Relaxed structures from a DFT study of these cases, among others:
- the reaction Al(NMe2)2* + F* + HNMe2(g) → Al(NMe2)3* + HF(g) at a top Al atom (originally bonded to 3 F and 3 O) on fluorinated α-Al2O3(0001), with 10.2 F per nm²
- the reaction Al(NMe2)3* → Al vacancy + Al(NMe2)3(g) at a top Al atom (originally bonded to 3 F and 3 O) on fluorinated α-Al2O3(0001), with 10.2 F per nm²
- the reaction Al* + 3 F* → Al vacancy + AlF3(g) at a top Al atom (originally bonded to 3 F and 3 O) on fluorinated α-Al2O3(0001), with 10.2 F per nm²
- the reaction Al* + 3 F* + 3 HNMe2(g) → Al vacancy + Al(NMe2)3(g) + 3 HF(g) at a top Al atom (originally bonded to 3 F and 3 O) on fluorinated α-Al2O3(0001), with 10.2 F per nm²
- gaseous Al(NMe2)3
- the reaction Al(NMe2)2* + F* + Ga(NMe2)3(g) → Al(NMe2)3* + GaF(NMe2)2(g) at a top Al atom (originally bonded to 3 F and 3 O) on fluorinated α-Al2O3(0001), with 10.2 F per nm²
- the reaction Al* + 3 F* + 3 Ga(NMe2)3(g) → Al vacancy + Al(NMe2)3(g) + 3 GaF(NMe2)2(g) at a top Al atom (originally bonded to 3 F and 3 O) on fluorinated α-Al2O3(0001), with 10.2 F per nm²
- a top Al atom (originally bonded to 3 F and 3 O) carrying 2 NMe2 (the surface has 2 F fewer) on fluorinated α-Al2O3(0001), with 10.2 F per nm²

They can include metastable forms and reference structures, such as a clean host or a free molecule. Learned potentials proposed many of the starting structures, and made any amorphous part.

A slab (Al56C6F25H18N3O70), relaxed in r2SCAN+rVV10 with the first 42 atoms held:
178
Lattice="12.5758 0 0 -6.2879 10.891 0 0 0 30" pbc="T T F"
F 8.126 1.446 6.001
F 3.639 3.002 6.001
F -0.848 4.56 6
F 7.23 6.113 6.001
F 2.74 7.672 6
F -1.755 9.225 6
F 6.331 10.783 6
Al 0.031 0.167 7.603
Al 8.114 1.724 7.604
Al 3.624 3.28 7.603
Al -0.867 4.836 7.604
Al 7.217 6.391 7.604
Al 2.726 7.947 7.604
Al -1.766 9.503 7.603
F 8.436 0.029 8.319
F 3.944 1.584 8.319
F -0.547 3.14 8.318
F 7.538 4.697 8.318
F 3.046 6.253 8.318
F -1.445 7.808 8.318
F 6.639 9.364 8.318
O 11.106 0.622 8.385
O 1.325 1.072 8.357
O 6.614 2.178 8.385
O 9.409 2.628 8.357
O 2.123 3.734 8.385
O 4.918 4.184 8.357
O -2.368 5.29 8.385
O 0.427 5.74 8.357
O 5.716 6.846 8.385
O -4.065 7.295 8.357
O 1.225 8.402 8.385
O 4.02 8.852 8.357
O -3.267 9.957 8.384
O -0.472 10.407 8.357
Al 5.508 1.033 9.221
Al 1.017 2.589 9.221
Al 9.102 4.145 9.221
Al 4.61 5.701 9.221
Al 0.118 7.257 9.221
Al -4.372 8.813 9.221
Al 3.712 10.369 9.221
Al 2.667 0.477 9.545
Al 10.751 2.028 9.539
Al 1.77 5.135 9.543
Al -2.728 6.693 9.537
Al 5.361 8.248 9.538
Al 0.868 9.809 9.538
Al 6.244 3.579 9.551
O 4.297 0.108 10.476
O 6.816 0.517 10.488
O 9.61 0.905 10.469
O -0.205 1.67 10.457
O 2.324 2.082 10.49
O 5.115 2.45 10.486
O 7.877 3.228 10.465
O 10.407 3.648 10.485
O 0.629 4.013 10.469
O 3.387 4.781 10.464
O 5.919 5.193 10.478
O 8.715 5.57 10.478
O -1.11 6.337 10.465
O 1.423 6.757 10.484
O 4.224 7.124 10.464
O 6.994 7.883 10.465
O -3.063 8.302 10.489
O -0.268 8.686 10.474
O 2.496 9.443 10.465
O 5.018 9.863 10.481
O -4.751 10.237 10.462
Al 0.028 0.017 11.283
Al 8.082 1.572 11.285
Al 3.597 3.124 11.343
Al -0.879 4.679 11.284
Al 7.19 6.227 11.299
Al 2.718 7.781 11.292
Al -1.784 9.352 11.288
Al 0.898 2.597 11.834
Al 8.952 4.166 11.815
Al 4.466 5.686 11.819
Al 0 7.254 11.804
Al -4.483 8.804 11.815
Al 3.596 10.359 11.794
Al 5.355 1.048 11.863
O 8.388 0.142 12.648
O 11.176 0.498 12.618
O 1.067 0.956 12.646
O 6.688 2.039 12.648
O 9.197 2.526 12.624
O 2.193 3.613 12.637
O 4.695 4.057 12.625
O 0.196 5.613 12.609
O 5.769 6.729 12.611
O 1.282 8.302 12.629
O 3.798 8.702 12.634
O 6.573 9.464 12.596
O -3.191 9.847 12.619
O 3.84 1.663 12.695
O -0.638 3.223 12.653
O 7.454 4.803 12.683
O -2.331 5.154 12.694
O 2.961 6.363 12.661
O 8.315 7.138 12.66
O -1.495 7.924 12.655
O -0.675 10.285 12.711
Al 10.781 2.067 13.499
Al 5.453 8.335 13.525
Al 0.966 9.895 13.524
Al 2.634 0.546 13.632
Al 6.245 3.652 13.635
Al 1.824 5.207 13.622
Al -2.632 6.81 13.578
Al 8.05 1.595 13.882
Al -0.922 4.669 13.875
Al 7.08 6.234 13.889
Al 2.606 7.791 13.89
Al -1.888 9.345 13.876
Al 6.233 10.841 13.886
Al 3.483 3.08 13.978
F 6.991 0.396 14.706
F 5.067 2.735 14.737
O 7.647 3.089 14.748
F 0.615 4.254 14.653
O 1.481 6.694 14.743
O 6.786 7.77 14.712
O -2.994 8.222 14.731
O 5.061 9.708 14.654
F -2.252 10.812 14.745
O 9.6 1.195 14.818
O 2.378 1.966 14.806
O -1.972 3.484 14.839
O 3.182 4.656 14.777
O 5.992 5.133 14.767
O -1.315 6.182 14.772
F 4.143 7.24 14.83
F -0.337 8.837 14.842
O 2.286 9.334 14.773
O -4.836 10.478 14.826
F 8.652 5.635 14.95
O -0.463 1.391 14.96
Al 3.601 10.371 15.295
Al 8.977 3.939 15.399
Al -4.534 8.797 15.433
Al 4.474 5.55 15.5
Al -0.028 7.128 15.48
Al 1.152 1.455 15.957
Al 10.852 1.987 16.295
H 0.019 4.552 16.614
N 10.385 0.067 17.035
N 9.34 3.305 17.116
F 4.467 5.787 17.131
F -0.057 7.274 17.12
F -4.578 8.626 17.078
F 1.907 0.669 17.227
H 7.546 2.164 17.2
H 6.126 10.239 17.166
N -0.073 2.505 17.254
H 1.505 3.954 17.339
H 8.305 0.331 17.448
C 0.412 3.91 17.389
H -1.863 4.926 17.374
H 4.896 8.996 17.355
C 5.139 10.04 17.578
C 8.103 2.87 17.81
C 9.942 4.397 17.93
C 2.909 10.804 17.913
H 7.452 3.733 17.988
H 2.716 9.742 18.097
H 9.173 5.124 18.207
H 0.111 4.325 18.352
C 0.016 1.967 18.638
H -0.126 0.897 18.666
H 5.201 10.13 18.664
H 8.333 2.422 18.778
H 9.352 0.396 18.881
H -2.194 4.009 18.851
H 1.006 2.164 19.051
H -0.728 2.453 19.279

A slab (Al56C6F25H18N3O70), relaxed in r2SCAN+rVV10 with the first 42 atoms held:
178
Lattice="12.5758 0 0 -6.2879 10.891 0 0 0 30" pbc="T T F"
F 8.126 1.446 6.001
F 3.639 3.002 6.001
F -0.848 4.56 6
F 7.23 6.113 6.001
F 2.74 7.672 6
F -1.755 9.225 6
F 6.331 10.783 6
Al 0.031 0.167 7.603
Al 8.114 1.724 7.604
Al 3.624 3.28 7.603
Al -0.867 4.836 7.604
Al 7.217 6.391 7.604
Al 2.726 7.947 7.604
Al -1.766 9.503 7.603
F 8.436 0.029 8.319
F 3.944 1.584 8.319
F -0.547 3.14 8.318
F 7.538 4.697 8.318
F 3.046 6.253 8.318
F -1.445 7.808 8.318
F 6.639 9.364 8.318
O 11.106 0.622 8.385
O 1.325 1.072 8.357
O 6.614 2.178 8.385
O 9.409 2.628 8.357
O 2.123 3.734 8.385
O 4.918 4.184 8.357
O -2.368 5.29 8.385
O 0.427 5.74 8.357
O 5.716 6.846 8.385
O -4.065 7.295 8.357
O 1.225 8.402 8.385
O 4.02 8.852 8.357
O -3.267 9.957 8.384
O -0.472 10.407 8.357
Al 5.508 1.033 9.221
Al 1.017 2.589 9.221
Al 9.102 4.145 9.221
Al 4.61 5.701 9.221
Al 0.118 7.257 9.221
Al -4.372 8.813 9.221
Al 3.712 10.369 9.221
Al 2.662 0.47 9.541
Al 10.751 2.027 9.539
Al 6.252 3.58 9.544
Al 1.761 5.137 9.543
Al -2.722 6.697 9.538
Al 5.356 8.246 9.544
Al 0.868 9.808 9.54
O 4.282 0.126 10.471
O 6.816 0.533 10.48
O 9.614 0.904 10.469
O -0.205 1.662 10.459
O 2.324 2.075 10.498
O 5.112 2.458 10.491
O 7.878 3.225 10.468
O 10.409 3.649 10.489
O 0.624 4.007 10.463
O 3.391 4.773 10.476
O 5.918 5.183 10.493
O 8.719 5.571 10.47
O -1.107 6.337 10.461
O 1.428 6.748 10.477
O 4.222 7.114 10.471
O 6.991 7.88 10.469
O -3.067 8.31 10.488
O -0.269 8.688 10.463
O 2.495 9.446 10.462
O 5.017 9.856 10.481
O -4.757 10.235 10.462
Al 0.019 0.001 11.286
Al 8.097 1.563 11.284
Al 3.592 3.125 11.311
Al -0.872 4.687 11.305
Al 7.203 6.234 11.297
Al 2.705 7.781 11.302
Al -1.778 9.363 11.294
Al 5.35 1.053 11.847
Al 0.857 2.583 11.823
Al 9.003 4.162 11.801
Al 4.46 5.686 11.829
Al -0.011 7.262 11.814
Al -4.477 8.796 11.822
Al 3.578 10.35 11.809
O 8.357 0.137 12.647
O 11.168 0.495 12.617
O 9.185 2.519 12.629
O -0.644 3.226 12.65
O 2.149 3.622 12.61
O 0.196 5.619 12.607
O 5.777 6.702 12.623
O -1.515 7.942 12.621
O 1.29 8.288 12.602
O 3.798 8.685 12.628
O 6.575 9.452 12.608
O -3.208 9.855 12.63
O -0.702 10.32 12.639
O 1.067 0.946 12.655
O 6.659 2.059 12.661
O 4.695 4.012 12.669
O 7.499 4.817 12.652
O -2.317 5.173 12.681
O 2.961 6.338 12.677
O 8.316 7.135 12.674
O 3.856 1.686 12.761
Al 10.79 2.078 13.539
Al 6.354 3.704 13.478
Al 5.443 8.314 13.526
Al 2.63 0.503 13.63
Al 1.776 5.243 13.639
Al -2.587 6.829 13.599
Al 0.899 9.863 13.56
Al 8.055 1.567 13.887
Al 3.276 3.069 13.9
Al -0.942 4.695 13.913
Al 7.104 6.221 13.911
Al 2.56 7.78 13.907
Al -1.863 9.341 13.891
Al 6.201 10.837 13.881
F -0.304 8.991 14.638
O 5.055 9.686 14.645
F 6.965 0.427 14.703
F 0.606 4.248 14.653
O 5.965 5.042 14.716
O 6.767 7.735 14.735
O -3.013 8.233 14.727
O 2.274 9.328 14.743
F -2.27 10.818 14.738
O 9.597 1.168 14.827
O 2.37 1.901 14.832
O 7.598 3.067 14.753
O -2.001 3.496 14.791
O 3.195 4.575 14.792
O -1.296 6.229 14.774
O 1.493 6.664 14.772
F 4.145 7.208 14.821
O -4.88 10.46 14.88
O -0.472 1.383 14.955
F 8.609 5.57 14.992
Al 3.578 10.328 15.269
Al 8.981 3.862 15.442
Al 4.469 5.531 15.477
Al -4.541 8.752 15.46
Al 0.058 6.828 15.841
Al 1.217 1.174 16.013
Al 10.885 1.8 16.375
H 1.113 3.586 16.558
F 0.076 8.153 16.855
F 0.104 5.596 16.972
N 4.035 10.808 17.029
N 9.447 3.157 17.122
F 4.514 5.741 17.106
F -4.632 8.574 17.099
F 2.194 0.518 17.211
H 4.823 8.826 17.245
H 6.053 10.086 17.231
H 8.22 0.183 17.337
H 7.604 2.11 17.329
N -0.057 1.994 17.408
H -1.522 4.557 17.374
C 0.913 3.125 17.523
C 5.045 9.85 17.563
C 2.787 10.597 17.815
C 8.258 2.756 17.912
C -2.371 4.16 17.929
H 2.558 9.529 17.877
H 1.843 2.74 17.953
H 7.687 3.646 18.197
H 0.539 3.914 18.169
H 9.553 4.993 18.211
H 5.047 9.859 18.653
H 9.174 0.09 18.833
C -0.178 1.485 18.795
H 8.551 2.244 18.83
H -2 3.7 18.848
H 11.462 0.953 18.945
H 0.655 0.821 19.039
H -0.165 2.326 19.493
